Relaxed structures: I-42d SiO2(110) on Cmcm NaAlF4(010)

3 cells of SiO2(110) on 4 of NaAlF4(010), with [001] along [100]; the film is strained by +0.6% and −1.2% in the plane and +0.2% along its normal. The learned potential PET-MAD placed the film on the substrate, for up to three pairs of terminations. DFT then relaxed up to 6 Å on each side of the interface, with the rest of the substrate held and the rest of the film rigid, and the same atoms of each slab alone.

The interface (24 Al, 96 F, 24 Na, 66 O and 33 Si atoms), relaxed in r2SCAN+rVV10:
243
Lattice="-7.2127 0 0 -3.6063 -10.4296 0 0 0 56" pbc="T T F"
F -7.214 -10.393 7.4
F -3.608 -10.393 7.4
F -7.213 -7.847 7.41
F -3.607 -7.847 7.41
Na -9.018 -6.513 7.392
Na -5.412 -6.513 7.392
F -7.214 -5.179 7.4
F -3.608 -5.179 7.4
F -7.214 -2.632 7.41
F -3.607 -2.632 7.41
Na -5.412 -1.298 7.392
Na -1.806 -1.298 7.392
Al -7.213 -9.125 8.615
Al -3.607 -9.125 8.615
Al -7.213 -3.911 8.615
Al -3.607 -3.911 8.615
F -9.017 -9.128 8.71
F -5.41 -9.128 8.71
F -5.41 -3.913 8.71
F -1.804 -3.913 8.71
F -7.215 -7.828 9.921
F -3.609 -7.828 9.921
F -7.213 -5.219 9.914
F -3.607 -5.219 9.914
F -7.215 -2.613 9.921
F -3.609 -2.613 9.921
F -7.213 -0.004 9.914
F -3.607 -0.004 9.914
F -9.016 -6.518 11.124
F -5.409 -6.518 11.124
F -5.409 -1.303 11.124
F -1.803 -1.303 11.124
Al -7.212 -6.519 11.189
Al -3.606 -6.519 11.189
Al -7.212 -1.304 11.189
Al -3.606 -1.304 11.189
F -7.213 -7.764 12.452
F -3.606 -7.764 12.452
F -7.213 -5.274 12.452
F -3.606 -5.274 12.452
F -7.213 -2.549 12.452
F -3.606 -2.549 12.452
F -7.213 -0.059 12.452
F -3.606 -0.059 12.452
Na -9.016 -9.126 12.805
Na -5.41 -9.126 12.805
Na -5.41 -3.911 12.805
Na -1.803 -3.911 12.805
Na -7.213 -6.518 14.42
Na -3.606 -6.518 14.42
Na -7.213 -1.304 14.42
Na -3.606 -1.304 14.42
F -9.016 -10.371 14.774
F -5.41 -10.371 14.774
F -9.016 -7.881 14.774
F -5.41 -7.881 14.774
F -5.41 -5.156 14.774
F -1.803 -5.156 14.774
F -5.41 -2.666 14.774
F -1.803 -2.666 14.774
Al -9.016 -9.126 16.037
Al -5.41 -9.126 16.037
Al -5.41 -3.911 16.037
Al -1.803 -3.911 16.037
F -7.213 -9.126 16.101
F -3.606 -9.126 16.101
F -7.213 -3.911 16.101
F -3.606 -3.911 16.101
F -9.016 -7.822 17.304
F -5.41 -7.822 17.304
F -5.41 -5.215 17.304
F -1.803 -5.215 17.304
F -5.41 -2.607 17.304
F -1.803 -2.607 17.304
F -5.41 0 17.304
F -1.803 0 17.304
F -7.213 -6.518 18.507
F -3.606 -6.518 18.507
F -7.213 -1.304 18.507
F -3.606 -1.304 18.507
Al -9.016 -6.518 18.571
Al -5.41 -6.518 18.571
Al -5.41 -1.304 18.571
Al -1.803 -1.304 18.571
F -9.016 -7.764 19.834
F -5.41 -7.764 19.834
F -9.016 -5.274 19.834
F -5.41 -5.274 19.834
F -5.41 -2.549 19.834
F -1.803 -2.549 19.834
F -5.41 -0.059 19.834
F -1.803 -0.059 19.834
Na -7.213 -9.126 20.188
Na -3.606 -9.126 20.188
Na -7.213 -3.911 20.188
Na -3.606 -3.911 20.188
Na -9.016 -6.518 21.803
Na -5.41 -6.518 21.803
Na -5.41 -1.304 21.803
Na -1.803 -1.304 21.803
F -7.213 -10.371 22.156
F -3.606 -10.371 22.156
F -7.213 -7.881 22.156
F -3.606 -7.881 22.156
F -7.213 -5.156 22.156
F -3.606 -5.156 22.156
F -7.213 -2.666 22.156
F -3.606 -2.666 22.156
Al -7.204 -9.102 23.431
Al -3.594 -9.092 23.417
F -1.797 -3.975 23.378
Al -7.222 -3.945 23.399
Al -3.587 -3.901 23.436
F -9.014 -9.218 23.501
F -5.389 -9.062 23.475
F -5.413 -3.836 23.564
F -3.51 -7.727 24.596
F -3.392 -2.478 24.576
F -7.068 -10.38 24.698
F -7.273 -7.812 24.722
F -7.249 -5.226 24.669
F -7.415 -2.666 24.699
F -3.68 -10.309 24.848
F -3.556 -5.143 24.761
F -5.432 -1.274 25.546
F -5.404 -6.534 25.794
Al -7.188 -1.38 25.812
Al -3.628 -1.261 25.924
Al -3.612 -6.562 25.998
Al -7.189 -6.436 26.03
F -9.005 -6.522 26.052
F -1.724 -1.087 26.155
F -3.666 -8.03 27.037
F -3.671 -2.605 26.976
F -7.162 -5.091 27.193
F -3.848 -0.029 27.17
Na -5.551 -9.211 27.314
F -7.09 -7.66 27.29
F -3.692 -5.44 27.317
F -6.96 -2.06 27.349
Na -2.058 -3.981 27.823
Na -8.909 -8.773 27.868
Na -5.181 -3.857 27.975
F -0.86 -0.06 29.064
O -3.454 -3.431 29.487
O -8.868 -7.882 29.903
Si -1.225 -0.203 30.616
Si -3.46 -2.546 30.754
O -2.379 -1.282 30.782
Si -8.234 -6.887 30.857
O -5.274 -9.116 30.995
O -4.927 -1.902 31.125
O -8.704 -5.394 31.16
O -7.104 -0.526 31.448
O -6.938 -7.195 31.738
O -3.081 -3.423 32.111
Si -6.035 -8.458 32.247
Si -6.038 -1.493 32.19
Si -2.352 -4.799 32.432
O -6.961 -9.621 32.843
O -3.297 -6.049 32.835
O -6.876 -2.742 32.801
O -5.053 -7.885 33.385
O -5.355 -0.771 33.474
O -8.583 -4.51 33.683
Si -7.913 -10.122 34.032
Si -4.233 -6.639 34.01
Si -7.769 -3.164 34.078
O -8.724 -8.828 34.544
O -5.187 -5.445 34.517
O -1.505 -1.938 34.547
O -3.409 -0.259 35.25
O -3.374 -7.171 35.269
O -6.866 -3.598 35.341
Si -9.655 -8.393 35.775
Si -6.049 -4.917 35.775
Si -2.442 -1.44 35.775
O -3.344 -9.636 36.264
O -6.951 -6.159 36.264
O -3.345 -2.683 36.264
O -8.75 -7.902 37.016
O -5.144 -4.425 37.016
O -1.537 -0.949 37.016
Si -4.246 -10.132 37.505
Si -7.852 -6.655 37.505
Si -4.245 -3.179 37.505
O -5.15 -8.89 37.993
O -8.756 -5.413 37.993
O -5.15 -1.937 37.993
O -6.949 -7.148 38.747
O -3.343 -3.671 38.747
O -6.949 -0.195 38.747
Si -6.049 -8.393 39.236
Si -2.442 -4.917 39.236
Si -6.049 -1.44 39.236
O -6.951 -9.636 39.725
O -3.345 -6.159 39.725
O -6.951 -2.683 39.725
O -5.144 -7.902 40.477
O -1.537 -4.425 40.477
O -5.144 -0.949 40.477
Si -7.852 -10.132 40.966
Si -4.245 -6.655 40.966
Si -7.852 -3.179 40.966
O -8.756 -8.89 41.455
O -5.15 -5.413 41.455
O -1.544 -1.937 41.455
O -3.343 -7.148 42.208
O -6.949 -3.671 42.208
O -3.343 -0.195 42.208
Si -9.655 -8.393 42.697
Si -6.049 -4.917 42.697
Si -2.442 -1.44 42.697
O -3.344 -9.636 43.186
O -6.951 -6.159 43.186
O -3.345 -2.683 43.186
O -8.749 -7.906 43.943
O -5.142 -4.43 43.943
O -1.536 -0.953 43.943
Si -4.237 -10.139 44.431
Si -7.843 -6.663 44.431
Si -4.237 -3.186 44.431
O -5.133 -8.908 44.956
O -8.739 -5.431 44.956
O -5.133 -1.954 44.956
O -6.923 -7.154 45.66
O -3.317 -3.677 45.66
O -6.923 -0.201 45.66
Si -6.027 -8.388 46.189
Si -2.42 -4.911 46.189
Si -6.027 -1.435 46.189
O -6.935 -9.623 46.703
O -3.329 -6.147 46.703
O -6.935 -2.67 46.703
O -5.135 -7.814 47.409
O -1.528 -4.338 47.409
O -5.135 -0.861 47.409
Si -8.185 -9.814 47.704
Si -4.578 -6.337 47.704
Si -8.185 -2.861 47.704
O -8.764 -8.742 48.596
O -5.157 -5.266 48.596
O -1.551 -1.789 48.596

The strained slab of I-42d SiO2(110) alone (66 O and 33 Si atoms), relaxed in r2SCAN+rVV10:
99
Lattice="-7.2127 0 0 -3.6063 -10.4296 0 0 0 33.6" pbc="T T F"
O -3.41 -3.224 7.137
Si -3.5 -2.567 8.498
O -9.21 -8.201 8.553
O -2.353 -1.275 8.719
O -5.203 -9.09 8.975
Si -8.38 -7.009 8.975
O -4.901 -1.847 9.015
Si -1.294 -0.213 9.033
O -8.713 -5.448 9.062
O -7.06 -0.506 9.529
O -6.9 -7.155 9.614
O -3.136 -3.454 9.867
Si -6.017 -8.362 10.195
Si -5.923 -1.518 10.164
Si -2.364 -4.774 10.272
O -6.858 -9.6 10.798
O -3.279 -6.015 10.77
O -6.786 -2.74 10.774
O -5.045 -7.824 11.349
O -5.23 -0.79 11.434
O -8.615 -4.426 11.535
Si -7.839 -10.092 11.98
Si -4.186 -6.593 11.953
Si -7.749 -3.152 12.002
O -8.678 -8.811 12.477
O -5.131 -5.395 12.462
O -1.466 -1.898 12.466
O -3.326 -7.147 13.203
O -3.344 -0.211 13.21
O -6.883 -3.612 13.283
Si -9.608 -8.368 13.712
Si -6.002 -4.891 13.712
Si -2.396 -1.415 13.712
O -10.511 -9.611 14.201
O -6.904 -6.134 14.201
O -3.298 -2.658 14.201
O -8.704 -7.876 14.953
O -5.097 -4.4 14.953
O -1.491 -0.923 14.953
Si -4.199 -10.107 15.443
Si -7.805 -6.63 15.443
Si -4.199 -3.153 15.443
O -5.103 -8.864 15.931
O -8.71 -5.388 15.931
O -5.103 -1.911 15.931
O -6.902 -7.123 16.684
O -3.296 -3.646 16.684
O -6.903 -0.17 16.684
Si -6.002 -8.368 17.173
Si -2.396 -4.891 17.173
Si -6.002 -1.415 17.173
O -6.904 -9.611 17.662
O -3.298 -6.134 17.662
O -6.904 -2.658 17.662
O -5.097 -7.876 18.414
O -8.704 -4.4 18.414
O -5.097 -0.923 18.414
Si -7.805 -10.107 18.904
Si -4.199 -6.63 18.904
Si -7.805 -3.153 18.904
O -8.71 -8.864 19.392
O -5.103 -5.388 19.392
O -1.497 -1.911 19.392
O -3.296 -7.123 20.145
O -6.902 -3.646 20.145
O -3.296 -0.17 20.145
Si -9.608 -8.368 20.634
Si -6.002 -4.891 20.634
Si -2.396 -1.415 20.634
O -10.511 -9.611 21.123
O -6.904 -6.134 21.123
O -3.298 -2.658 21.123
O -8.702 -7.881 21.88
O -5.096 -4.404 21.88
O -1.49 -0.928 21.88
Si -4.19 -10.114 22.368
Si -7.796 -6.638 22.368
Si -4.19 -3.161 22.368
O -5.086 -8.882 22.893
O -8.692 -5.406 22.893
O -5.086 -1.929 22.893
O -6.877 -7.128 23.597
O -3.271 -3.652 23.597
O -6.877 -0.175 23.597
Si -5.98 -8.362 24.126
Si -2.374 -4.886 24.126
Si -5.98 -1.409 24.126
O -6.888 -9.598 24.64
O -3.282 -6.121 24.64
O -6.888 -2.645 24.64
O -5.088 -7.789 25.347
O -8.694 -4.312 25.347
O -5.088 -0.836 25.347
Si -8.138 -9.788 25.641
Si -4.532 -6.312 25.641
Si -8.138 -2.835 25.641
O -8.717 -8.717 26.534
O -5.111 -5.241 26.534
O -1.504 -1.764 26.534
